Relaxed point defects in ScHf3N4 (Pm-3m)

Each is one defect in a periodic cell, named by the atoms that it adds and removes. Nearby atoms may have rearranged, and its site needn't be the most stable one. Unless it was free, the lattice is the bulk crystal's, which may come from another functional.

O in place of one N atom (Hf27N35OSc9), relaxed in r2SCAN:
72
Lattice="0 -4.5135 -9.0269 -9.0269 0 4.5135 -4.5135 9.0269 0" pbc="T T T"
Hf -4.514 -2.259 -6.765
N -2.253 -2.255 -6.766
N -4.51 0.002 -6.769
Hf -2.251 0.005 -6.76
N -6.768 2.259 -6.772
Hf -4.507 2.263 -6.772
N -9.033 4.515 -6.761
Hf -6.766 4.516 -6.769
N -4.5 4.516 -6.777
N -9.012 -2.263 -4.511
N -4.52 -2.262 -4.511
Hf -2.256 -2.251 -4.513
Hf -6.767 -2.17 -4.518
Sc -9.024 0.002 -4.512
N -6.765 0.005 -4.506
Sc -4.505 0 -4.512
N -2.255 0.001 -4.509
Hf -11.28 2.176 -4.507
Hf -6.769 2.243 -4.514
N -9.035 2.268 -4.513
N -4.51 2.258 -4.507
O -11.28 4.517 -4.512
Sc -8.984 4.516 -4.512
N -6.774 4.51 -4.513
Sc -4.528 4.515 -4.512
Hf -9.018 -2.259 -2.258
N -6.767 -2.267 -2.267
Hf -4.516 -2.257 -2.256
N -9.025 0.001 -2.255
N -4.508 0.008 -2.257
Hf -2.25 -0.005 -2.254
N -11.28 2.267 -2.263
Hf -9.028 2.26 -2.26
N -6.765 2.262 -2.253
Hf -4.511 2.258 -2.256
N -2.255 2.256 -2.258
N -9.034 4.515 -2.263
Hf -6.769 4.522 -2.257
N -4.512 4.509 -2.254
N -6.767 6.772 -2.256
Hf -4.505 6.775 -2.255
Hf -6.767 -0.002 -2.235
Hf -11.28 4.514 -2.174
N -9.025 -2.254 0
Sc -9.032 0 0.003
N -6.764 0.006 0.003
Sc -4.492 0.003 0.002
N -2.246 0.008 0.002
Sc -0.034 0.001 0.001
Hf -11.28 2.249 -0.005
N -9.024 2.259 0.001
Hf -6.767 2.268 0.007
N -4.51 2.259 -0.004
Hf -2.25 2.274 0.004
N -11.283 4.511 0
Sc -9.014 4.517 -0.001
N -6.765 4.516 -0.002
Sc -4.515 4.516 0.001
Hf -11.28 6.772 0.002
N -9.022 6.771 0.002
Hf -6.764 6.769 0.002
N -4.5 6.779 0
Hf -6.768 0.002 2.177
Hf -11.28 4.52 2.237
Hf -6.769 4.512 2.249
N -9.013 0.003 2.265
N -6.766 2.25 2.265
Hf -9.017 2.258 2.263
N -9.023 4.516 2.257
N -11.279 6.783 2.269
Hf -9.028 6.776 2.26
N -11.283 4.514 4.509

C in place of one N atom (CHf27N35Sc9), relaxed in r2SCAN:
72
Lattice="0 -4.5135 -9.0269 -9.0269 0 4.5135 -4.5135 9.0269 0" pbc="T T T"
N -4.51 -4.512 -6.768
Hf -4.525 -2.253 -6.776
N -2.263 -2.261 -6.766
N -4.509 0.001 -6.766
Hf -2.26 -0.013 -6.771
N -6.769 2.261 -6.766
Hf -4.51 2.254 -6.772
Hf -6.77 4.519 -6.772
N -4.52 4.505 -6.768
Sc -9.024 -4.512 -4.511
N -9.033 -2.255 -4.522
Hf -6.766 -2.252 -4.491
N -4.501 -2.256 -4.523
Hf -2.253 -2.255 -4.513
N -11.278 0.003 -4.511
Sc -9.023 0.001 -4.513
N -6.767 0.012 -4.522
Sc -4.511 0.002 -4.512
N -2.253 0.002 -4.512
Hf -11.282 2.252 -4.497
N -9.023 2.259 -4.512
Hf -6.764 2.262 -4.509
N -4.51 2.259 -4.512
Hf -2.256 2.256 -4.516
N -11.28 4.505 -4.522
Sc -9.024 4.516 -4.511
N -6.767 4.515 -4.513
Sc -4.509 4.515 -4.512
N -4.519 6.773 -4.502
Hf -9.002 -2.254 -2.259
C -6.766 -2.254 -2.255
Hf -4.531 -2.255 -2.253
N -9.034 0.011 -2.255
Hf -6.764 -0.019 -2.255
N -4.5 0.012 -2.256
Hf -2.25 -0.002 -2.253
Hf -9.024 2.259 -2.255
N -6.77 2.269 -2.262
Hf -4.51 2.264 -2.253
N -2.251 2.256 -2.258
Hf -11.283 4.537 -2.256
N -9.014 4.506 -2.256
Hf -6.759 4.53 -2.254
N -4.511 4.517 -2.258
N -6.756 6.779 -2.259
N -11.277 2.248 -2.249
Hf -4.495 6.771 -2.248
Sc -9.023 0.001 0.001
N -6.767 0.012 0.011
Sc -4.51 0.002 0
N -2.253 0.001 0.001
N -9.024 2.258 0.001
Hf -6.765 2.266 -0.014
N -4.511 2.256 0.002
Hf -2.258 2.261 0.002
N -11.28 4.506 0.011
Sc -9.023 4.517 0.002
N -6.769 4.515 0
Sc -4.51 4.515 0.001
Hf -11.281 6.769 -0.019
N -9.013 6.773 0.011
Hf -6.762 6.77 0.001
N -4.509 6.775 0
N -6.773 2.255 2.248
N -9.024 0.002 2.257
Hf -6.767 0.002 2.258
Hf -9.02 2.261 2.255
Hf -11.283 4.516 2.263
N -9.024 4.516 2.258
Hf -6.764 4.515 2.253
N -11.273 6.776 2.269
Hf -9.027 6.769 2.261

F in place of one N atom (FHf27N35Sc9), relaxed in r2SCAN:
72
Lattice="0 -4.5135 -9.0269 -9.0269 0 4.5135 -4.5135 9.0269 0" pbc="T T T"
Hf -4.526 -2.266 -6.761
N -2.254 -2.26 -6.764
N -4.513 0 -6.77
Hf -2.253 0.001 -6.751
N -6.772 2.26 -6.777
Hf -4.501 2.266 -6.779
N -9.047 4.513 -6.758
Hf -6.77 4.513 -6.77
N -4.494 4.514 -6.782
N -9.006 -2.274 -4.511
N -4.531 -2.266 -4.513
N -0.001 -2.255 -4.515
Hf -2.257 -2.246 -4.514
Hf -6.769 -2.074 -4.525
Sc -9.027 0 -4.513
N -6.765 0.025 -4.507
Sc -4.5 0.002 -4.515
N -2.26 -0.002 -4.506
Hf -11.285 2.074 -4.502
Hf -6.77 2.236 -4.518
Hf -2.254 2.234 -4.518
N -9.048 2.274 -4.516
N -4.512 2.257 -4.506
F -11.284 4.513 -4.513
Sc -8.903 4.517 -4.513
N -6.766 4.507 -4.513
Sc -4.546 4.514 -4.508
Hf -9.013 -2.266 -2.264
N -6.772 -2.278 -2.281
N -9.029 -0.002 -2.257
N -4.512 0.009 -2.261
Hf -2.256 -0.01 -2.258
N -2.259 2.249 -2.259
N -11.284 2.269 -2.266
Hf -9.04 2.263 -2.268
N -6.768 2.264 -2.255
Hf -4.513 2.257 -2.257
N -9.045 4.513 -2.266
Hf -6.771 4.523 -2.255
N -4.515 4.504 -2.252
Hf -9.041 6.762 -2.263
N -6.77 6.77 -2.257
Hf -4.499 6.778 -2.251
Hf -6.772 0.003 -2.227
Hf -11.282 4.51 -2.076
Sc -9.046 -0.004 -0.002
N -6.766 0.008 -0.02
Sc -4.481 0 -0.005
N -2.261 0.006 0
Sc -0.124 -0.003 0
N -9.027 2.257 0
Hf -6.773 2.279 0.005
N -4.515 2.257 -0.008
Hf -2.257 2.277 0.005
N -11.288 4.506 0.02
Sc -9.008 4.518 0.002
N -6.767 4.515 -0.008
Sc -4.527 4.511 0.001
N -2.262 4.489 -0.007
Hf -11.284 6.77 0
N -9.026 6.768 0.002
Hf -6.77 6.759 0.001
N -4.496 6.78 0
Hf -6.772 0.003 2.076
Hf -11.282 4.511 2.227
Hf -6.774 4.513 2.237
N -9.009 0.001 2.266
N -6.77 2.245 2.266
Hf -9.014 2.25 2.268
N -9.025 4.516 2.257
N -11.282 6.792 2.281
Hf -9.041 6.78 2.264

Se in place of one N atom (Hf27N35Sc9Se), relaxed in r2SCAN:
72
Lattice="0 -4.5135 -9.0269 -9.0269 0 4.5135 -4.5135 9.0269 0" pbc="T T T"
Hf -4.526 -2.262 -6.767
N -2.255 -2.268 -6.764
N -4.513 0 -6.77
N -6.772 2.268 -6.777
Hf -4.501 2.262 -6.773
Hf -6.77 4.513 -6.77
N -4.515 4.512 -6.751
Hf -2.254 -0.017 -6.746
N -9.035 -2.249 -4.513
N -4.502 -2.234 -4.515
Hf -2.244 -2.238 -4.514
Hf -6.77 -2.024 -4.527
Sc -9.027 0 -4.513
Sc -4.498 0.015 -4.518
N -2.259 0.003 -4.507
N -6.762 0.085 -4.523
Hf -11.284 2.024 -4.5
N -9.019 2.249 -4.514
Hf -2.253 2.234 -4.5
Hf -6.758 2.252 -4.519
N -4.503 2.262 -4.505
Se -11.284 4.513 -4.513
Sc -8.829 4.52 -4.513
N -6.71 4.523 -4.509
Sc -4.528 4.516 -4.496
Hf -9.013 -2.264 -2.264
Hf -4.525 -2.261 -2.264
N -6.77 -2.243 -2.258
N -9.031 0 -2.261
N -4.517 0.009 -2.269
Hf -2.267 -0.012 -2.265
Hf -9.037 2.265 -2.263
N -6.768 2.274 -2.265
Hf -4.513 2.257 -2.257
N -6.77 6.77 -2.257
Hf -6.772 0.016 -2.248
N -11.283 2.243 -2.237
N -2.259 2.24 -2.248
N -9.016 4.515 -2.236
Hf -6.76 4.526 -2.248
N -4.51 4.505 -2.244
Hf -4.502 6.774 -2.25
Hf -11.28 4.516 -2.025
N -6.775 0.01 -0.084
N -9.023 -2.253 0
Sc -9.047 -0.003 -0.015
Sc -4.499 -0.003 -0.017
N -2.316 -0.01 -0.005
Sc -0.198 -0.007 0
N -9.027 2.257 0
Hf -6.774 2.28 -0.013
N -4.524 2.251 -0.008
Hf -2.269 2.262 0.006
N -2.265 4.428 0.009
Sc -9.007 4.516 0.015
N -6.768 4.511 -0.006
Sc -4.529 4.498 0.004
N -4.525 6.748 0.002
Hf -11.284 6.77 0
N -9.031 6.767 0
Hf -6.782 6.752 0.001
N -11.279 4.503 0.084
Hf -6.774 -0.003 2.025
N -9.038 -0.002 2.236
N -4.511 0.001 2.238
N -6.771 2.271 2.237
Hf -11.281 4.497 2.248
Hf -6.773 4.531 2.232
Hf -9.017 2.249 2.263
N -9.023 4.514 2.261
N -11.284 6.756 2.258
Hf -9.041 6.777 2.264

B in place of one N atom (BHf27N35Sc9), relaxed in r2SCAN:
72
Lattice="0 -4.5135 -9.0269 -9.0269 0 4.5135 -4.5135 9.0269 0" pbc="T T T"
Hf -4.534 -2.252 -6.779
N -2.275 -2.264 -6.765
N -4.51 0.001 -6.765
Hf -2.263 -0.022 -6.771
N -6.771 2.262 -6.765
Hf -4.51 2.251 -6.771
N -9.022 4.514 -6.767
Hf -6.772 4.522 -6.774
N -4.532 4.494 -6.768
Sc -9.021 -4.51 -4.508
N -9.045 -2.256 -4.534
Hf -6.767 -2.25 -4.504
N -4.491 -2.256 -4.534
Hf -2.253 -2.255 -4.513
N -11.276 0.002 -4.511
Sc -9.022 -0.003 -4.51
N -6.768 0.024 -4.534
Sc -4.515 0 -4.511
N -2.252 0.003 -4.511
Hf -11.283 2.249 -4.489
N -9.022 2.26 -4.514
Hf -6.762 2.264 -4.506
N -4.51 2.259 -4.512
Hf -2.259 2.254 -4.518
N -11.279 4.493 -4.531
Sc -9.027 4.519 -4.508
N -6.768 4.514 -4.514
Sc -4.506 4.517 -4.513
N -4.529 6.773 -4.491
Hf -9.015 -2.255 -2.26
B -6.766 -2.254 -2.255
Hf -4.518 -2.255 -2.251
N -9.046 0.021 -2.254
Hf -6.762 -0.006 -2.256
N -4.488 0.024 -2.257
Hf -2.248 -0.004 -2.251
Hf -9.024 2.259 -2.255
N -6.771 2.28 -2.265
Hf -4.51 2.266 -2.253
N -2.25 2.255 -2.259
Hf -11.285 4.524 -2.255
N -9.002 4.496 -2.257
Hf -6.756 4.539 -2.253
N -4.51 4.517 -2.26
N -6.745 6.782 -2.26
N -11.277 2.237 -2.246
Hf -4.487 6.77 -2.245
Sc -9.02 -0.002 -0.003
N -6.768 0.024 0.021
Sc -4.512 0.001 -0.004
N -2.253 0.002 0.001
N -9.025 2.257 0.002
Hf -6.764 2.269 -0.022
N -4.511 2.254 0.002
Hf -2.261 2.261 0.002
N -11.279 4.494 0.023
Sc -9.025 4.52 -0.001
N -6.771 4.515 0
Sc -4.51 4.515 0.001
Hf -11.281 6.767 -0.006
N -9.002 6.774 0.023
Hf -6.759 6.77 0.001
N -4.509 6.776 0.001
N -6.776 2.254 2.236
N -9.025 0.004 2.256
Hf -6.767 0.002 2.258
Hf -9.017 2.264 2.253
Hf -11.282 4.515 2.266
N -9.024 4.516 2.258
Hf -6.765 4.515 2.25
N -11.271 6.776 2.28
Hf -9.029 6.767 2.263

Cl in place of one N atom (ClHf27N35Sc9), relaxed in r2SCAN:
72
Lattice="0 -4.5135 -9.0269 -9.0269 0 4.5135 -4.5135 9.0269 0" pbc="T T T"
Hf -4.521 -2.261 -6.764
N -2.251 -2.26 -6.761
N -4.51 0.002 -6.769
N -6.769 2.265 -6.777
Hf -4.499 2.265 -6.773
Hf -6.767 4.516 -6.769
N -4.5 4.515 -6.766
Hf -2.25 -0.005 -6.747
N -9.017 -2.26 -4.511
N -4.512 -2.247 -4.514
Hf -2.247 -2.241 -4.511
Hf -6.766 -2.027 -4.528
Sc -9.024 0.002 -4.512
Sc -4.496 0.01 -4.515
N -2.256 0.002 -4.505
N -6.759 0.07 -4.514
Hf -11.281 2.031 -4.497
Hf -6.76 2.247 -4.517
Hf -2.251 2.236 -4.508
N -9.03 2.263 -4.514
N -4.503 2.261 -4.505
Cl -11.28 4.515 -4.512
Sc -8.837 4.521 -4.512
N -6.721 4.518 -4.51
Sc -4.533 4.517 -4.501
Hf -9.009 -2.263 -2.263
N -6.767 -2.256 -2.266
Hf -4.523 -2.26 -2.261
N -9.027 0 -2.258
N -4.511 0.01 -2.265
Hf -2.259 -0.008 -2.259
N -2.255 2.246 -2.253
Hf -9.034 2.265 -2.263
N -6.765 2.272 -2.258
Hf -4.51 2.259 -2.256
Hf -6.761 4.526 -2.252
N -6.767 6.772 -2.256
Hf -6.769 0.014 -2.238
N -11.28 2.254 -2.246
N -9.026 4.517 -2.249
N -4.509 4.507 -2.246
Hf -4.497 6.777 -2.25
Hf -11.277 4.511 -2.029
N -6.767 0.009 -0.064
N -9.021 -2.251 0
Sc -9.044 -0.001 -0.007
Sc -4.488 0 -0.01
N -2.299 -0.001 -0.001
Sc -0.183 -0.004 0.001
N -9.024 2.259 0.001
Hf -6.769 2.282 -0.003
N -4.517 2.257 -0.006
Hf -2.26 2.27 0.007
N -2.26 4.447 0.003
Sc -9.003 4.518 0.01
N -6.764 4.515 -0.005
Sc -4.524 4.507 0.004
Hf -11.28 6.772 0.001
N -9.026 6.768 0.003
Hf -6.773 6.758 0
N -4.508 6.765 0.003
N -11.28 4.508 0.067
Hf -6.77 0.006 2.032
N -6.768 2.263 2.247
Hf -11.278 4.504 2.24
Hf -6.77 4.522 2.237
N -9.021 0.001 2.251
N -4.52 0.002 2.255
Hf -9.013 2.252 2.266
N -9.02 4.518 2.26
N -11.28 6.773 2.268
Hf -9.037 6.78 2.265

Si in place of one N atom (Hf27N35Sc9Si), relaxed in r2SCAN:
72
Lattice="0 -4.5135 -9.0269 -9.0269 0 4.5135 -4.5135 9.0269 0" pbc="T T T"
Hf -4.527 -2.257 -6.785
N -2.318 -2.268 -6.772
N -4.521 -0.003 -6.771
Hf -2.271 -0.014 -6.77
Hf -4.521 2.246 -6.77
N -6.772 2.258 -6.769
Hf -6.779 4.509 -6.775
N -4.553 4.472 -6.769
N -9.068 -2.258 -4.553
N -4.482 -2.257 -4.551
Hf -6.77 -2.25 -4.637
N -6.771 0.04 -4.555
Hf -2.257 -2.257 -4.513
Sc -9.024 -0.006 -4.507
Sc -4.52 -0.007 -4.511
N -2.255 0 -4.508
Hf -11.284 2.242 -4.5
Hf -2.262 2.248 -4.509
N -9.022 2.258 -4.514
Hf -6.765 2.266 -4.518
N -4.513 2.257 -4.513
Sc -13.534 4.516 -4.507
N -11.283 4.475 -4.545
Sc -9.034 4.52 -4.507
N -6.771 4.513 -4.519
Sc -4.507 4.52 -4.516
N -4.545 6.771 -4.475
Hf -9.15 -2.257 -2.263
Si -6.77 -2.257 -2.257
N -9.065 0.031 -2.256
N -4.474 0.041 -2.258
Hf -2.248 0.004 -2.251
Hf -6.763 0.123 -2.257
Hf -9.027 2.257 -2.257
N -6.768 2.318 -2.268
Hf -4.506 2.268 -2.257
N -2.255 2.255 -2.258
Hf -11.29 4.39 -2.257
N -8.989 4.482 -2.257
Hf -6.756 4.527 -2.257
N -4.506 4.516 -2.256
N -6.709 6.782 -2.255
N -11.286 2.196 -2.245
Hf -8.903 6.77 -2.25
Hf -4.5 6.77 -2.242
Sc -9.02 -0.007 -0.007
N -6.771 0.038 0.031
Sc -4.52 -0.003 -0.006
N -2.257 0 0
N -9.032 2.255 0
Hf -6.77 2.271 -0.014
N -4.516 2.258 -0.008
Hf -2.268 2.256 -0.007
N -11.283 4.474 0.041
Sc -9.03 4.52 -0.007
N -6.769 4.521 -0.003
Sc -4.513 4.513 0
N -2.258 4.506 0.003
N -8.985 6.771 0.04
Hf -6.759 6.771 0.007
N -4.511 6.769 0.008
Hf -11.284 6.763 0.123
Hf -9.031 2.262 2.248
N -6.782 2.259 2.196
Hf -6.771 4.521 2.246
N -9.027 0.005 2.255
Hf -6.77 0 2.257
Hf -11.283 4.506 2.268
N -9.027 4.513 2.257
N -11.272 6.768 2.318
Hf -9.023 6.765 2.266
N -9.027 9.022 2.258

S in place of one N atom (Hf27N35SSc9), relaxed in r2SCAN:
72
Lattice="0 -4.5135 -9.0269 -9.0269 0 4.5135 -4.5135 9.0269 0" pbc="T T T"
Hf -4.52 -2.26 -6.769
N -2.255 -2.263 -6.765
N -4.513 0 -6.77
Hf -2.256 -0.009 -6.752
N -6.772 2.263 -6.775
Hf -4.507 2.26 -6.771
Hf -6.77 4.513 -6.77
N -4.518 4.513 -6.755
N -9.035 -2.247 -4.513
N -4.502 -2.238 -4.515
Hf -2.251 -2.245 -4.512
Hf -6.769 -2.084 -4.521
Sc -9.027 0 -4.513
Sc -4.503 0.009 -4.515
N -2.258 0.001 -4.509
N -6.765 0.058 -4.519
Hf -11.284 2.084 -4.506
N -9.019 2.247 -4.514
Hf -6.763 2.25 -4.517
Hf -2.256 2.24 -4.506
N -4.507 2.259 -4.508
S -11.284 4.513 -4.513
Sc -8.882 4.517 -4.513
N -6.73 4.519 -4.51
Sc -4.527 4.515 -4.503
Hf -9.019 -2.261 -2.26
Hf -4.521 -2.258 -2.26
N -6.77 -2.243 -2.252
N -9.03 -0.001 -2.259
N -4.515 0.006 -2.265
Hf -2.262 -0.007 -2.262
N -2.258 2.245 -2.251
Hf -9.033 2.261 -2.26
N -6.769 2.268 -2.262
Hf -4.513 2.257 -2.257
Hf -6.765 4.521 -2.252
N -6.77 6.77 -2.257
Hf -4.506 6.772 -2.254
Hf -6.771 0.01 -2.245
N -11.283 2.242 -2.239
N -9.016 4.515 -2.239
N -4.512 4.508 -2.248
Hf -11.282 4.513 -2.085
N -6.773 0.007 -0.057
N -9.024 -2.254 0
Sc -9.041 -0.001 -0.008
Sc -4.5 -0.001 -0.01
N -2.297 -0.005 -0.003
Sc -0.145 -0.003 0
N -9.027 2.257 0
Hf -6.771 2.273 -0.008
N -4.52 2.254 -0.005
Hf -2.264 2.264 0.003
Sc -9.013 4.515 0.008
N -6.769 4.512 -0.004
Sc -4.524 4.505 0.001
N -2.262 4.455 0.005
Hf -11.284 6.77 0
N -9.029 6.767 0
Hf -6.776 6.759 -0.001
N -4.525 6.752 0.001
N -11.281 4.507 0.057
Hf -6.771 0.001 2.085
N -9.038 -0.001 2.239
N -4.509 0.001 2.241
N -6.771 2.272 2.239
Hf -11.283 4.503 2.245
Hf -6.771 4.523 2.239
Hf -9.021 2.253 2.26
N -9.023 4.514 2.259
N -11.283 6.757 2.252
Hf -9.035 6.774 2.26
